Relaxed crystal structures

TlCdF3 (P3m1), relaxed in r2SCAN:
{"group": "P3m1", "cell": {"a": 3.753, "c": 6.915}, "sites": [["Tl", "1b", "1/3", "2/3", 0.322], ["Cd", "1c", "2/3", "1/3", 0.8347], ["F", "1a", 0, 0, -0.0143], ["F", "1b", "1/3", "2/3", 0.7464], ["F", "1c", "2/3", "1/3", 0.5036]]}

PbCdOF2 (P3m1), relaxed in r2SCAN:
{"group": "P3m1", "cell": {"a": 3.793, "c": 6.409}, "sites": [["Pb", "1b", "1/3", "2/3", 0.33], ["Cd", "1c", "2/3", "1/3", 0.8106], ["F", "1a", 0, 0, -0.0238], ["F", "1b", "1/3", "2/3", 0.7235], ["O", "1c", "2/3", "1/3", 0.4586]]}

TlCdF3 (P4mm), relaxed in r2SCAN:
{"group": "P4mm", "cell": {"a": 4.408, "c": 4.425}, "sites": [["Tl", "1a", 0, 0, 0.05], ["Cd", "1b", 0.5, 0.5, 0.5079], ["F", "1b", 0.5, 0.5, 0.0014], ["F", "2c", 0.5, 0, 0.4658]]}

TlCdF3 (Amm2), relaxed in r2SCAN:
{"group": "Amm2", "cell": {"a": 4.408, "b": 6.236, "c": 6.262}, "sites": [["Tl", "2a", 0, 0, 0], ["Cd", "2b", 0.5, 0, 0.4673], ["F", "2a", 0, 0, 0.4374], ["F", "4e", 0.5, 0.2357, 0.1982]]}
